Relaxed structures: amorphous Si83Zr9Al8 oxide

A learned potential made each cell by melting and quenching, and DFT then relaxed it at 0 K.

A cell of the glass, with its volume free (Al2O65Si28Zr3), relaxed in r2SCAN+rVV10:
98
Lattice="11.416 0 0 0 11.416 0 0 0 11.416" pbc="T T T"
O 5.233 0.469 0.176
O 2.738 0.879 0.191
Si 1.386 1.95 0.209
O 3.018 9.2 0.194
O 10.448 6.753 0.405
Al 4.77 8.382 0.367
O 6.311 9.232 0.364
O 7.946 11.265 0.779
O 0.206 1.131 0.916
O 6.111 5.325 0.884
O 1.993 3.253 0.966
O 0.261 8.977 1.016
Si 3.544 3.74 1.123
Si 4.162 0.965 1.217
O 8.929 8.807 1.182
Si 7.559 9.745 1.237
Si 10.354 8.062 1.38
O 4.303 2.454 1.783
O 4.712 7.453 1.828
O 3.761 5.022 2.05
Si 5.136 5.941 2.043
O 3.896 0.012 2.483
Si 11.41 0.697 2.465
O 7.035 9.826 2.767
O 10.614 7.565 2.899
O 10.224 11.093 2.89
O 1.361 11.369 2.952
O 11.148 2.122 3.206
O 5.963 5.657 3.398
Si 2.776 0.245 3.656
O 2.668 1.793 4.109
O 7.348 0.593 4.325
O 1.391 6.717 4.276
Si 0.085 7.669 4.251
Si 7.165 10.37 4.253
O 0.436 9.213 4.564
O 2.552 4.389 4.682
O 8.189 6.37 4.709
Si 10.71 2.163 4.766
Si 6.601 6.076 4.795
Zr 10.321 10.423 4.756
O 9.111 2.444 4.914
O 8.473 9.687 4.929
O 3.193 10.721 4.889
O 4.774 3.029 5.023
O 5.793 10.081 5.036
Si 3.154 2.953 5.099
O 11.081 0.718 5.401
Si 2.108 5.773 5.389
O 5.774 7.334 5.375
Si 7.965 1.49 5.527
O 0.083 3.354 5.475
O 10.507 7.307 5.474
Si 4.428 10.285 5.839
O 6.502 4.862 5.858
Si 9.222 6.473 5.949
O 3.393 6.442 6.078
Si 5.773 3.494 6.211
O 6.882 2.327 6.383
O 9.775 5.045 6.49
Si 4.625 7.391 6.515
O 8.648 0.439 6.577
O 2.743 2.576 6.635
O 1.027 5.478 6.572
O 4.074 8.913 6.601
Si 11.24 4.396 6.67
O 4.707 0.046 6.927
O 8.506 7.229 7.167
O 4.893 3.716 7.558
O 5.285 6.909 7.883
Si 3.506 3.007 8.009
O 11.343 3.631 8.086
Zr 8.204 11.116 8.344
Si 4.715 0.283 8.523
Si 8.75 7.714 8.691
O 8.956 9.328 8.667
O 2.486 3.947 8.843
O 3.97 1.696 8.858
O 6.303 0.276 9.01
Si 0.935 3.815 9.331
O 10.088 6.961 9.254
O 3.95 10.564 9.315
Si 5.887 6.749 9.375
O 7.381 7.412 9.483
O 8.72 0.879 9.707
O 6.135 5.159 9.661
O 0.893 2.419 10.179
O 0.401 5.089 10.178
O 1.217 10.298 10.339
Si 11.192 6.574 10.387
O 4.841 7.379 10.389
O 1.063 7.586 10.378
Al 2.867 10.736 10.596
Zr 7.099 1.082 10.933
Si 5.871 4.352 11.025
O 6.79 3.022 11.115
O 4.271 3.933 11.097
Si 1.337 8.948 11.213

A cell of the glass, with its volume free (Al4O68Si28Zr3), relaxed in r2SCAN+rVV10:
103
Lattice="11.4402 0 0 0 11.4402 0 0 0 11.4402" pbc="T T T"
O 7.83 6.851 0.042
Si 10.693 8.947 0.106
O 4.574 11.009 0.066
Si 9.279 6.345 0.645
O 9.208 1.383 0.674
O 5.838 3.233 0.749
O 1.576 5.065 0.881
O 10.235 7.608 0.926
O 6.942 0.139 1.157
O 10.828 10.113 1.238
Si 5.376 11.201 1.422
Si 8.194 0.928 1.796
O 9.319 5.475 2.025
O 4.721 1.126 2.18
Al 5.88 2.558 2.304
O 5.37 9.817 2.274
Si 1.782 4.736 2.433
O 2.037 3.134 2.673
Si 10.444 10.427 2.725
O 9.2 0.102 2.826
O 7.483 2.002 2.807
O 3.215 5.434 2.935
Al 3.315 2.017 3.062
O 0.477 5.474 3.121
Si 10.283 5.432 3.338
O 7.423 8.267 3.384
O 4.634 3.258 3.468
Si 6.292 9.452 3.567
O 0.283 10.934 3.551
O 9.847 9.246 3.669
O 10.153 3.945 4.005
Si 4.221 4.796 4.029
O 6.986 10.85 3.958
O 9.653 6.698 4.199
Si 8.83 8.105 4.243
O 3.022 0.851 4.265
O 5.683 5.397 4.387
O 5.239 9.017 4.72
Zr 8.264 0.633 4.864
O 10.344 1.388 4.904
Si 10.74 2.951 5.15
O 3.415 4.879 5.421
O 7.679 2.34 5.488
O 0.88 3.13 5.501
Zr 11.391 10.812 5.476
O 8.391 8.542 5.749
O 2.815 8.86 5.666
Si 2.956 0.647 5.835
O 7.895 4.913 5.794
Si 6.349 5.344 5.89
O 0.215 8.897 5.929
Si 4.294 9.377 5.946
O 9.426 10.841 6.184
O 1.656 6.623 6.306
O 4.238 11.046 6.254
O 1.594 11.396 6.332
Si 8.337 3.487 6.435
O 9.926 3.386 6.481
O 6.252 6.812 6.517
Si 1.55 8.232 6.518
O 7.036 10.903 6.533
O 3.023 2.059 6.617
Si 2.837 5.61 6.752
Si 8.258 9.799 6.777
Si 1.71 2.968 6.908
O 5.603 4.321 6.926
O 5.607 1.753 7.341
O 4.927 8.819 7.323
Al 5.64 0.075 7.456
O 2.196 4.37 7.558
O 3.921 6.437 7.663
Si 5.324 7.297 7.742
O 7.71 3.22 7.894
O 0.73 2.282 7.981
Si 6.068 3.124 7.966
O 1.737 8.552 8.083
O 8.261 9.372 8.271
O 10.384 4.077 8.885
O 5.076 10.975 8.944
O 6.129 7.245 9.127
Si 0.023 2.922 9.29
O 7.947 5.434 9.309
O 5.56 3.32 9.473
O 8.311 0.41 9.799
Si 9.144 4.467 9.847
Zr 2.235 8.024 9.896
Al 8.146 10.085 9.87
O 10.664 1.705 9.988
O 2.233 6.055 10.034
O 1.155 3.556 10.235
Si 6.918 6.321 10.221
O 3.987 8.86 10.191
Si 5.105 10.06 10.254
O 8.486 3.098 10.412
Si 9.119 1.592 10.497
O 9.564 9.397 10.555
O 6.613 9.598 10.561
Si 5.188 3.964 10.915
Si 2.138 4.669 10.859
O 5.721 5.489 10.905
O 0.729 8.703 10.938
O 9.897 5.332 10.996
O 3.581 3.961 11.054

A cell of the glass, with its volume free (Al2O65Si28Zr3), relaxed in r2SCAN+rVV10:
98
Lattice="11.7511 0 0 0 11.7511 0 0 0 11.7511" pbc="T T T"
O 3.595 7.171 0.032
Si 0.224 6.658 0.191
O 8.6 4.291 0.288
O 0.367 11.396 0.426
O 10.761 5.685 0.612
O 7.628 6.781 0.644
O 10.957 3.042 0.774
Si 3.299 3.493 0.949
O 5.93 9.266 0.914
O 2.079 2.529 0.992
O 4.796 2.808 1.051
Si 10.039 4.286 1.072
O 8.74 8.974 1.31
Si 2.935 6.593 1.375
O 1.319 6.784 1.351
O 3.251 4.995 1.537
Al 0.547 2.665 1.83
O 9.942 11.294 1.898
Si 8.177 7.576 1.978
Si 11.58 11.53 1.95
Si 8.898 10.217 2.43
Si 6.219 9.443 2.473
O 0.175 1.179 2.602
O 9.61 4.34 2.673
O 3.403 7.371 2.693
O 7.35 10.644 2.674
O 0.897 4.084 2.761
O 9.345 6.866 2.753
O 6.941 8 2.914
O 0.483 10.358 2.879
O 4.993 9.66 3.495
Si 9.754 5.601 3.668
O 9.428 9.503 3.772
Si 0.852 4.885 4.117
O 11.26 5.795 4.173
Si 2.691 7.376 4.163
O 1.49 8.45 4.307
O 2.104 5.89 4.429
Si 0.903 9.959 4.383
O 8.782 5.652 4.993
Si 4.899 9.118 5.028
O 3.906 7.835 5.142
O 2.001 10.936 5.051
O 0.728 3.777 5.299
Si 9.933 9.342 5.29
O 11.366 10.057 5.387
O 6.388 8.78 5.526
O 10.174 7.778 5.662
O 4.379 10.298 5.979
Si 9.177 6.656 6.226
O 8.74 9.829 6.287
Si 3.004 11.072 6.304
O 3.414 0.872 6.457
Si 7.429 8.958 6.735
O 2.853 3.431 6.849
Si 1.265 3.76 6.796
O 7.942 7.404 6.991
O 1.038 5.239 7.449
O 9.826 5.687 7.368
Si 3.521 2.1 7.483
O 0.505 2.574 7.652
O 2.383 10.423 7.663
O 5.032 2.523 7.822
O 6.705 9.67 7.976
O 7.57 3.01 8.334
O 6.626 0.555 8.445
Si 6.301 2.101 8.713
Zr 8.64 4.619 8.66
O 2.705 1.684 8.833
Zr 11.561 5.754 8.868
O 11.064 7.659 9.03
Si 6.138 10.851 8.952
Si 1.171 2.198 9.118
Si 3.051 10.17 9.138
O 4.522 10.862 9.053
O 3.614 6.03 9.46
O 3.231 8.611 9.521
O 10.29 4.384 9.563
O 1.319 3.686 9.761
O 0.371 1.034 9.899
O 7.804 5.782 9.98
O 11.232 10.212 9.994
Al 2.487 4.919 10.134
Si 4.063 7.392 10.212
O 5.647 7.75 10.204
Si 10.61 8.71 10.207
O 2.072 10.817 10.246
O 5.91 2.413 10.286
O 9.005 8.692 10.332
O 6.783 10.592 10.39
O 1.047 6.007 10.634
Si 0.555 11.294 10.581
O 3.665 3.863 11.03
Zr 7.105 8.806 11.079
Si 5.272 3.403 11.354
Si 7.556 5.394 11.524
O 11.351 8.088 11.549
O 6.079 4.762 11.605

A cell of the glass, with its volume free (Al2O65Si28Zr3), relaxed in r2SCAN+rVV10:
98
Lattice="11.4144 0 0 0 11.4144 0 0 0 11.4144" pbc="T T T"
O 9.366 1.774 0.054
Si 10.131 9.236 0.104
Si 0.561 6.801 0.153
O 0.052 8.345 0.271
O 5.764 1.659 0.406
Si 5.039 5.773 0.357
O 10.313 10.786 0.567
Si 8.982 0.351 0.705
O 5.424 4.275 0.759
O 9.012 8.597 1.094
Si 5.417 2.822 1.455
O 1.412 6.352 1.465
O 5.356 6.832 1.543
O 3.953 2.457 2.015
O 1.646 3.69 2.144
O 8.467 0.438 2.253
Si 1.652 5.25 2.632
O 6.47 2.954 2.686
Si 8.822 8.406 2.674
Si 2.576 2.519 2.812
O 1.901 1.056 2.858
O 7.259 8.136 2.944
Si 6.125 6.994 2.955
O 10.796 0.56 3.107
O 9.726 7.116 3.061
O 6.865 5.585 3.24
O 3.021 5.382 3.548
O 9.333 9.701 3.493
Si 9.357 11.336 3.531
O 0.397 5.478 3.609
Si 0.787 0.41 3.83
Si 6.585 4.104 3.824
O 5.078 7.393 4.113
O 0.99 10.235 4.076
Si 10.69 6.468 4.159
O 2.882 2.925 4.366
O 2.556 8.2 4.36
O 5.188 4.198 4.629
Si 3.59 4.345 4.717
O 7.835 3.753 4.772
O 0.005 7.743 4.925
Si 1.205 8.884 4.909
O 9.143 0.37 5.058
Si 4.009 8.066 5.089
O 9.864 5.536 5.156
O 0.751 1.236 5.261
O 4.491 9.545 5.536
Si 8.913 4.397 5.785
O 3.027 0.245 6.048
O 3.217 4.728 6.225
O 9.806 3.182 6.346
O 3.805 7.219 6.438
O 1.173 9.195 6.499
Si 1.739 1.106 6.552
Si 4.096 10.605 6.679
Zr 9.49 1.33 6.825
O 9.367 7.693 6.824
O 8.148 5.205 6.967
Si 2.922 6.037 7.122
O 1.333 6.315 7.085
O 7.596 1.323 7.162
O 5.405 11.337 7.195
Zr 11.324 7.636 7.408
O 0.83 0.222 7.63
O 2.122 2.29 7.573
Si 8.615 6.577 7.681
O 3.324 9.92 7.963
Si 6.621 0.466 8.104
Al 1.431 10.051 8.17
O 7.337 7.116 8.477
O 3.399 5.945 8.66
O 9.899 6.195 8.744
O 7.424 10.579 8.697
O 9.859 1.49 8.813
O 0.347 8.85 8.799
O 6.043 1.42 9.265
Zr 1.819 1.47 9.435
Al 3.548 9.917 9.816
O 2.006 10.853 9.782
O 9.552 3.891 9.991
Si 3.016 6.714 10.039
Si 7.082 7.087 10.073
O 3.5 8.237 10.134
O 9.359 9.279 10.069
Si 7.828 9.903 10.111
Si 10.126 2.364 10.15
Si 9.632 5.472 10.236
O 1.4 6.647 10.202
O 3.578 1.819 10.256
O 0.331 2.361 10.365
O 5.783 6.241 10.422
Si 5.022 1.083 10.488
O 6.891 8.633 10.506
O 4.788 10.897 10.48
O 8.288 6.216 10.745
O 3.505 5.823 11.313
O 7.801 11.05 11.253
O 10.73 5.795 11.362

A cell of the glass, with its volume free (Al4O66Si27Zr3), relaxed in r2SCAN+rVV10:
100
Lattice="11.2717 0 0 0 11.2717 0 0 0 11.2717" pbc="T T T"
O 4.606 9.58 0.269
O 3.425 0.808 0.389
O 1.255 3.145 0.711
O 5.546 3.469 0.792
O 0.139 0.37 0.884
Zr 5.569 1.458 0.913
O 6.595 7.371 1.298
Al 3.594 10.524 1.311
O 3.265 4.548 1.78
O 7.426 9.947 1.925
Si 1.733 3.966 2.007
Si 4.71 3.937 2.093
O 0.898 5.348 2.195
O 7.046 1.254 2.256
O 8.919 7.849 2.336
Si 7.379 8.289 2.356
O 10.951 9.54 2.412
O 2.502 9.719 2.372
Si 10.988 11.171 2.431
O 4.688 0.039 2.463
O 9.44 0.328 2.726
O 4.367 2.45 2.727
Si 7.875 0.057 2.895
O 5.554 4.741 3.204
Si 10.155 8.409 3.218
O 1.598 3.056 3.294
O 2.392 7.267 3.335
O 0.662 0.476 3.546
Si 1.107 6.296 3.482
Si 4.379 1.125 3.642
O 11.061 7.184 3.617
Si 2.752 8.806 3.657
O 6.749 8.136 3.827
O 4.321 8.917 4.098
O 7.556 10.929 4.435
Al 1.321 1.811 4.452
O 3.064 0.93 4.637
O 9.542 8.989 4.597
O 5.475 1.136 4.801
Si 5.391 4.987 4.799
O 1.18 5.442 4.842
Si 5.453 8.005 4.782
O 4.912 6.519 4.985
O 1.996 9.218 5.076
O 10.814 2.261 5.312
O 4.251 4.007 5.384
O 6.82 4.846 5.53
O 9.467 4.802 5.632
O 1.798 2.872 5.904
Zr 0.098 4.346 6.018
O 8.203 7.097 6.037
Si 7.677 11.1 6.036
Al 4.371 0.744 6.09
Si 9.103 8.453 6.054
Si 8.133 5.466 6.245
O 5.767 8.55 6.296
O 8.54 1.149 6.419
Si 3.267 3.309 6.476
Si 10.084 1.643 6.612
Si 2.455 9.306 6.609
O 8.303 9.737 6.67
O 3.871 10.295 6.678
O 10.429 8.149 6.921
O 6.186 11.11 6.852
O 3.989 2.034 7.135
O 10.885 0.423 7.266
O 2.794 7.884 7.34
Si 5.361 9.74 7.278
O 2.822 4.442 7.54
O 0.058 5.682 7.513
O 1.458 10.061 7.568
O 10.255 2.9 7.705
O 7.956 5.173 7.848
Si 10.807 7.096 8.094
Si 0.675 11.196 8.382
O 5.222 9.515 8.836
O 1.696 1.026 8.947
Si 2.256 7.515 8.881
O 0.684 7.784 8.979
Si 2.388 4.468 9.088
O 9.536 6.872 9.053
Si 10.603 3.247 9.288
O 0.874 3.795 9.313
Si 8.61 5.569 9.281
O 2.527 6.027 9.448
O 11.13 10.65 9.675
O 9.51 4.307 9.803
O 2.985 8.572 9.841
O 3.276 3.444 9.966
O 10.604 1.893 10.191
Si 4.548 8.782 10.167
O 5.311 7.356 10.274
O 7.548 6.014 10.413
O 7.505 8.76 10.605
Zr 2.139 1.992 10.663
Si 10.472 0.352 10.806
O 6.386 0.329 10.876
Si 6.798 7.351 10.937
Al 7.528 10.357 11.248
O 9.021 11.161 11.152

A cell of the glass, with its volume free (Al2O65Si28Zr3), relaxed in r2SCAN+rVV10:
98
Lattice="11.7092 0 0 0 11.7092 0 0 0 11.7092" pbc="T T T"
O 0.068 11.491 0.017
Zr 7.655 5.239 0.092
O 3.883 9.099 0.12
O 4.584 1.57 0.191
O 3.68 4.034 0.274
O 9.582 5.341 0.333
O 0.643 5.649 0.264
O 6.152 3.83 0.373
Si 9.004 9.75 0.592
O 8.489 11.262 0.88
O 3.986 6.573 1.145
O 10.491 9.589 1.233
O 8.042 8.622 1.251
O 6.701 6.393 1.427
Si 3.978 8.162 1.409
Si 11.583 10.779 1.476
Si 5.011 1.164 1.706
O 6.63 1.287 1.696
Zr 4.808 4.872 1.97
Si 6.965 7.843 2.115
O 5.488 8.645 2.051
O 1.271 10.26 2.109
Si 7.79 0.276 2.174
O 4.544 11.424 2.173
O 2.855 8.369 2.517
O 11.024 0.026 2.632
O 4.425 2.373 2.645
O 8.81 1.213 3.013
Al 5.539 10.298 3.016
O 7.178 10.788 3.052
O 3.29 4.667 3.154
O 6.213 4.616 3.347
Si 1.681 9.199 3.267
Al 3.136 3.028 3.562
O 7.319 7.745 3.664
O 0.301 8.447 3.652
Si 10.172 0.777 3.761
O 11.046 2.004 4.288
O 9.806 7.107 4.252
O 1.98 2.148 4.372
O 5.005 9.727 4.485
O 2.387 9.606 4.681
Si 8.291 7.162 4.832
Si 11.206 7.702 4.837
Si 6.528 4.688 4.921
O 3.824 7.354 4.931
O 9.804 11.612 5.08
Si 0.62 2.326 5.214
O 7.742 5.71 5.226
Si 3.823 8.984 5.207
O 0.445 6.513 5.337
O 7.083 3.247 5.436
O 0.331 3.867 5.57
O 5.157 5.188 5.651
O 2.571 5.074 5.844
Si 3.835 6.078 5.948
Si 0.976 5.223 6.121
O 8.267 8.093 6.149
O 10.807 8.689 6.075
O 7.739 0.889 6.444
O 0.742 1.393 6.545
Si 9.181 0.133 6.566
Si 6.985 2.276 6.722
O 4.137 9.2 6.777
Si 9.448 8.84 6.978
O 5.37 2.374 7.163
O 9.019 10.377 7.204
O 3.65 6.745 7.428
O 10.115 1.017 7.553
O 0.55 5.361 7.659
Si 11.643 1.402 7.965
Si 4.319 8.141 7.973
O 7.417 2.952 8.185
O 5.702 4.934 8.26
Si 5.817 3.346 8.428
O 9.66 8.184 8.44
O 5.791 7.605 8.454
O 0.036 2.888 8.555
Si 0.436 4.396 8.96
O 0.5 0.393 9.104
O 3.665 8.901 9.2
Si 5.696 6.199 9.29
O 1.858 4.514 9.714
O 11.373 9.714 9.714
O 5.086 2.933 9.792
O 10.929 4.938 9.875
Si 10.183 8.641 9.903
O 7.092 6.036 10.168
O 4.398 6.111 10.214
Si 0.552 10.954 10.247
O 2.039 10.388 10.487
Si 2.846 8.994 10.562
O 9.011 9.433 10.721
O 10.628 7.374 10.781
O 2.013 7.642 10.782
Zr 2.54 5.723 11.12
Si 10.94 5.839 11.233
Si 4.838 3.066 11.359
